Relaxed structures from a DFT study of the aqueous equilibrium [Ti(OH)4(H2O)2] ⇌ [TiO(OH)3]⁻ + 2 H2O + H⁺

They can include metastable forms and fragments. Learned potentials proposed many of the starting structures.

A dissolved species (4 H, 4 O and 1 Ti atoms, singlet), relaxed in B3LYP-D4 in a continuum of water:
9
pbc="F F F"
Ti -0.007 -0.003 0.002
O -0.587 1.702 -0.251
O 1.491 -0.053 1.034
O 0.316 -0.667 -1.662
O -1.247 -1.004 0.882
H -0.414 2.453 0.34
H 2.398 0.021 0.696
H 0.254 -1.605 -1.905
H -2.205 -0.845 0.863

A dissolved species (6 H, 5 O and 1 Ti atoms, singlet), relaxed in B3LYP-D4 in a continuum of water:
12
pbc="F F F"
Ti 0.476 0.168 0.164
O 2.178 0.81 0.327
O -1.697 -0.578 0.007
O 0.825 -1.136 -1.108
O 0.236 -0.353 1.914
O -0.399 1.678 -0.459
H -0.629 -0.539 2.31
H 0.105 -1.7 -1.43
H -1.839 -1.521 0.19
H -2.122 -0.414 -0.851
H 2.739 1.116 -0.402
H 0.127 2.468 -0.662

A dissolved species (8 H, 6 O and 1 Ti atoms, singlet), relaxed in B3LYP-D4 in a continuum of water:
15
pbc="F F F"
Ti 0.1 0.362 -0.598
O 1.443 0.93 -1.724
O -1.339 0.682 -1.717
O 0.225 -1.521 -0.826
O 0.055 1.868 0.515
O 1.574 -0.342 1.049
O -1.553 -0.375 1.015
H 1.799 0.325 -2.394
H -2.241 0.502 -1.407
H -0.24 -1.855 -1.609
H 0.112 1.886 1.481
H 1.465 0.029 1.939
H 1.556 -1.306 1.16
H -1.544 0.119 1.85
H -1.413 -1.303 1.265

A dissolved species (4 H, 4 O and 1 Ti atoms, singlet), relaxed in B3LYP-D4 in a continuum of water:
9
pbc="F F F"
Ti 0.149 -0.09 -0.062
O -0.082 1.389 0.96
O 1.903 -0.287 -0.533
O -0.852 0.083 -1.577
O -0.318 -1.591 0.848
H -0.439 1.428 1.863
H 2.497 0.462 -0.704
H -1.664 0.613 -1.629
H -1.195 -2.007 0.834

A dissolved species (8 H, 6 O and 1 Ti atoms, singlet), relaxed in B3LYP-D4 in a continuum of water:
15
pbc="F F F"
Ti -0.902 0.214 -0.15
O 0.609 -0.101 -1.757
O -2.157 -0.273 -1.126
O -1.695 0.112 1.576
O 1.187 0.66 1.057
O -0.753 2.083 -0.42
O -0.107 -1.851 0.307
H -1.126 0.416 2.3
H 0.774 -2.086 -0.027
H 0.534 -0.924 -2.267
H 1.542 -0.034 -1.498
H 1.83 -0.064 1.11
H 1.688 1.422 0.727
H -0.096 -2.065 1.253
H -1.328 2.49 -1.085

A dissolved species with 12 outer waters (28 H, 16 O and 1 Ti atoms, singlet), relaxed in B3LYP-D4 in a continuum of water:
45
pbc="F F F"
Ti -0.438 -1.493 -0.399
O -0.729 0.338 -0.354
O 1.184 -1.949 0.273
O -0.591 -1.96 -2.127
O -1.713 -2.25 0.667
H -0.706 0.793 0.532
H 2.061 -1.693 -0.141
H -1.232 -1.528 -2.77
H -2.673 -2.14 0.422
O -0.309 1.09 -4.615
H 0.031 1.428 -3.75
H -0.628 1.875 -5.085
O -0.571 1.336 2.143
H -0.787 0.482 2.617
H -1.198 1.999 2.469
O -4.241 -1.727 -0.167
H -4.859 -1.502 0.544
H -4.02 -0.868 -0.601
O -1.06 -1.084 3.186
H -0.139 -1.443 3.245
H -1.42 -1.523 2.384
O 2.948 1.523 -0.652
H 2.633 1.683 0.267
H 2.161 1.687 -1.218
O -2.252 -0.655 -3.744
H -1.614 0.001 -4.118
H -2.723 -0.167 -3.032
O 3.458 -1.124 -0.827
H 3.326 -0.138 -0.762
H 4.239 -1.314 -0.286
O 3.361 -0.064 3.414
H 2.93 0.69 2.942
H 3.435 0.224 4.336
O 2.089 1.9 1.972
H 1.115 1.748 2.072
H 2.246 2.802 2.289
O -3.275 0.529 -1.43
H -3.681 1.407 -1.374
H -2.387 0.606 -1.003
O 1.497 -2.089 3.022
H 2.164 -1.389 3.215
H 1.431 -2.095 2.039
O 0.584 1.896 -2.128
H 0.297 2.81 -1.977
H 0.055 1.349 -1.488

A dissolved species with 12 outer waters (28 H, 16 O and 1 Ti atoms, singlet), relaxed in B3LYP-D4 in a continuum of water:
45
pbc="F F F"
Ti -0.096 1.077 0.906
O -0.751 2.748 1.085
O 1.552 0.905 1.664
O 0.072 0.798 -0.917
O -1.198 -0.177 1.612
H -1.732 2.933 1.108
H 2.321 1.446 1.313
H 0.333 -0.117 -1.214
H -2.035 -0.445 1.14
O 0.738 -1.756 -1.47
H -0.075 -2.255 -1.174
H 0.943 -2.068 -2.364
O 2.003 2.628 -1.765
H 2.412 2.32 -2.587
H 1.311 1.958 -1.557
O 4.94 -0.151 -0.1
H 4.139 -0.71 0.052
H 5.138 -0.243 -1.044
O -1.775 1.915 -2.571
H -1.073 1.493 -2.013
H -1.754 1.433 -3.412
O -3.327 -0.945 0.148
H -3.621 -0.121 -0.319
H -4.106 -1.273 0.623
O -1.448 -2.976 -0.491
H -1.155 -3.081 0.448
H -2.144 -2.288 -0.43
O -3.927 1.425 -1.035
H -3.188 1.609 -1.679
H -4.751 1.52 -1.537
O 3.578 2.213 0.493
H 3.093 2.417 -0.342
H 4.144 1.439 0.262
O -3.412 3.158 1.037
H -3.83 2.804 1.837
H -3.687 2.544 0.311
O 2.608 -1.467 0.56
H 2.229 -0.681 1.016
H 1.998 -1.621 -0.199
O -0.674 -2.896 2.163
H -0.729 -1.918 2.107
H 0.284 -3.102 2.267
O 2.045 -3.432 2.376
H 2.279 -4.293 1.997
H 2.327 -2.767 1.698

A dissolved species with 12 outer waters (28 H, 16 O and 1 Ti atoms, singlet), relaxed in B3LYP-D4 in a continuum of water:
45
pbc="F F F"
Ti -0.855 0.423 -0.458
O -1.065 2.206 -0.555
O 0.777 0.038 0.286
O -0.853 -0.23 -2.189
O -2.175 -0.348 0.52
H -0.254 2.802 -0.586
H 1.578 0.46 -0.133
H -0.749 -1.214 -2.296
H -2.014 -0.681 1.455
O 1.07 -2.788 0.054
H 1.031 -1.817 0.19
H 0.407 -3.155 0.68
O -0.48 -2.911 -2.172
H 0.183 -2.953 -1.432
H -0.123 -3.441 -2.9
O 2.673 1.347 -1.099
H 2.358 1.109 -2.011
H 3.629 1.192 -1.086
O 1.442 0.754 -3.436
H 0.613 0.377 -3.056
H 1.818 0.044 -3.978
O 1.38 4.419 2.044
H 0.833 3.778 2.567
H 2.274 4.347 2.411
O -2.692 -2.965 -0.448
H -2.623 -2.022 -0.181
H -2.033 -3.05 -1.169
O -1.065 -3.72 1.613
H -1.178 -4.631 1.923
H -1.727 -3.588 0.885
O 0.734 0.106 3.004
H 0.866 0.066 2.023
H 1.57 -0.178 3.402
O -1.626 -1.351 2.936
H -1.402 -2.255 2.618
H -0.759 -0.912 3.092
O 1.166 3.655 -0.584
H 1.814 2.932 -0.735
H 1.297 3.931 0.357
O -0.223 2.652 3.368
H -0.314 2.828 4.316
H 0.147 1.738 3.308
O -2.209 1.008 -4.254
H -1.726 0.565 -3.518
H -1.513 1.429 -4.779

A dissolved species with 12 outer waters (28 H, 16 O and 1 Ti atoms, singlet), relaxed in B3LYP-D4 in a continuum of water:
45
pbc="F F F"
Ti -0.439 0.871 -1.905
O -0.908 2.619 -1.961
O 0.922 0.625 -0.698
O 0.096 0.296 -3.556
O -1.816 -0.141 -1.294
H -1.311 3.026 -1.148
H 1.868 0.832 -0.932
H 0.068 -0.691 -3.697
H -2.437 0.229 -0.592
O 2.648 1.194 -4.12
H 1.731 0.848 -3.994
H 3.088 0.548 -4.692
O 0.752 -3.517 3.229
H 1.291 -4.255 2.907
H 1.321 -2.713 3.118
O 3.451 1.134 -1.505
H 3.254 1.187 -2.475
H 3.762 2.019 -1.261
O -0.061 3.302 2.247
H 0.736 3.796 2.004
H 0.197 2.346 2.186
O 0.483 0.643 1.976
H -0.397 0.232 2.16
H 0.608 0.598 0.993
O -3.3 0.936 0.613
H -2.89 0.471 1.38
H -2.907 1.839 0.611
O 2.224 -1.219 2.969
H 2.93 -1.316 2.312
H 1.622 -0.523 2.597
O -0.65 -2.589 -0.873
H 0.234 -2.327 -0.57
H -1.136 -1.731 -0.957
O -1.958 -0.504 2.534
H -1.858 -1.466 2.286
H -2.212 -0.494 3.469
O -0.093 -2.419 -3.662
H -0.264 -2.601 -2.71
H 0.737 -2.879 -3.861
O -1.548 -3.061 1.792
H -0.715 -3.275 2.28
H -1.276 -2.986 0.852
O -2.02 3.42 0.389
H -1.303 3.456 1.078
H -2.522 4.244 0.481

A dissolved species with 12 outer waters (30 H, 17 O and 1 Ti atoms, singlet), relaxed in B3LYP-D4 in a continuum of water:
48
pbc="F F F"
Ti 0.341 -0.109 0.535
O 2.045 0.47 0.701
O -1.807 -0.647 0.256
O 0.737 -1.676 -0.416
O -0.058 -0.349 2.319
O -0.294 1.366 -0.442
H -0.863 0.089 2.7
H 0.019 -2.235 -0.807
H -2.075 -1.558 0.53
H -2.129 -0.496 -0.658
H 2.598 1.026 0.084
H 0.3 2.116 -0.684
O -1.109 -3.438 -1.422
H -1.706 -3.036 -2.071
H -1.635 -3.486 -0.591
O 1.898 -3.614 1.168
H 1.548 -2.923 0.554
H 1.864 -4.439 0.661
O 1.142 3.672 -0.971
H 0.744 4.173 -0.212
H 0.868 4.142 -1.772
O -2.07 0.415 -2.294
H -1.41 0.925 -1.763
H -2.81 1.025 -2.431
O -2.016 2.783 1.128
H -1.482 2.23 0.501
H -2.834 3.001 0.654
O -2.226 1.031 3.255
H -3.043 0.516 3.168
H -2.255 1.682 2.512
O -2.268 -3.209 1.06
H -3.092 -3.547 1.438
H -1.577 -3.257 1.779
O 3.409 2.077 -0.957
H 3.372 1.598 -1.821
H 2.687 2.742 -1.005
O -0.264 -3.07 2.851
H 0.508 -3.401 2.336
H -0.185 -2.09 2.763
O 2.872 -1.819 -2.068
H 2.687 -2.555 -2.669
H 2.081 -1.771 -1.468
O 3.286 0.582 -3.272
H 2.502 0.804 -3.796
H 3.094 -0.313 -2.888
O -0.08 4.766 1.202
H -0.458 5.652 1.095
H -0.855 4.154 1.23

A dissolved species with 12 outer waters (30 H, 17 O and 1 Ti atoms, singlet), relaxed in B3LYP-D4 in a continuum of water:
48
pbc="F F F"
Ti 0.569 -0.634 -0.492
O 2.396 -0.511 -0.451
O -1.653 -0.649 -0.419
O 0.416 -1.441 -2.155
O 0.371 -1.68 1.018
O 0.184 1.205 -0.489
H -0.387 -1.508 1.629
H -0.463 -1.451 -2.609
H -2.129 -1.524 -0.442
H -2.066 -0.077 -1.09
H 2.891 -0.033 -1.17
H 0.934 1.843 -0.582
O 3.563 1.042 -2.377
H 3.212 1.838 -1.926
H 2.889 0.824 -3.065
O 1.568 0.181 -4.082
H 0.905 0.874 -4.226
H 1.16 -0.414 -3.406
O 2.109 -1.469 3.128
H 1.785 -2.112 3.777
H 1.547 -1.613 2.327
O -1.886 -1.064 -3.642
H -1.953 -0.142 -3.308
H -2.69 -1.502 -3.324
O -0.853 1.63 2.019
H -1.408 2.422 2.075
H -0.548 1.566 1.079
O -3.847 -2.309 2.214
H -4.624 -1.729 2.205
H -3.091 -1.725 2.466
O -2.942 -2.983 -0.271
H -3.67 -3.084 -0.902
H -3.373 -2.806 0.604
O -1.582 -0.883 2.806
H -1.43 0.066 2.572
H -1.266 -0.978 3.717
O 1.536 1.23 3.461
H 1.653 0.252 3.449
H 0.679 1.393 3.01
O -1.724 1.458 -2.462
H -1.018 1.54 -1.776
H -2.355 2.172 -2.29
O 3.357 1.428 1.384
H 3.075 0.646 0.859
H 2.732 1.44 2.149
O 2.359 2.892 -0.646
H 2.294 3.85 -0.524
H 2.778 2.526 0.178

A dissolved species with 12 outer waters (30 H, 17 O and 1 Ti atoms, singlet), relaxed in B3LYP-D4 in a continuum of water:
48
pbc="F F F"
Ti -0.478 0.799 0.133
O 0.953 1.837 0.401
O -2.117 -0.611 -0.451
O 0.405 -0.275 -1.197
O -0.641 0.133 1.852
O -1.738 2.06 -0.339
H -1.357 -0.5 2.129
H -0.21 -0.729 -1.795
H -2.009 -1.55 -0.155
H -3.009 -0.311 -0.195
H 1.936 1.831 0.215
H -1.407 2.944 -0.655
O 4.064 -0.579 1.254
H 4.089 -1.324 0.611
H 3.235 -0.731 1.76
O -1.506 -3.108 0.444
H -0.521 -3.049 0.352
H -1.776 -3.923 -0.004
O 1.281 3.495 -3.002
H 0.973 3.531 -3.92
H 1.642 2.581 -2.889
O 1.639 -1.15 2.54
H 1.572 -1.52 3.433
H 0.807 -0.626 2.392
O -4.888 -0.59 2.05
H -5.509 -1.218 1.651
H -4.7 0.067 1.34
O -2.449 -1.715 2.686
H -3.341 -1.367 2.446
H -2.221 -2.355 1.98
O 3.829 -2.668 -0.602
H 2.875 -2.768 -0.367
H 4.241 -3.507 -0.346
O 3.535 1.688 -0.186
H 3.328 1.394 -1.1
H 3.776 0.863 0.308
O 1.175 -2.558 0.184
H 0.966 -1.747 -0.342
H 1.366 -2.199 1.082
O 2.324 0.985 -2.567
H 1.613 0.451 -2.113
H 2.633 0.45 -3.312
O -0.667 4.356 -1.269
H 0.022 4.044 -1.909
H -1.279 4.891 -1.797
O -4.266 1.246 0.086
H -3.396 1.686 -0.103
H -4.797 1.345 -0.718
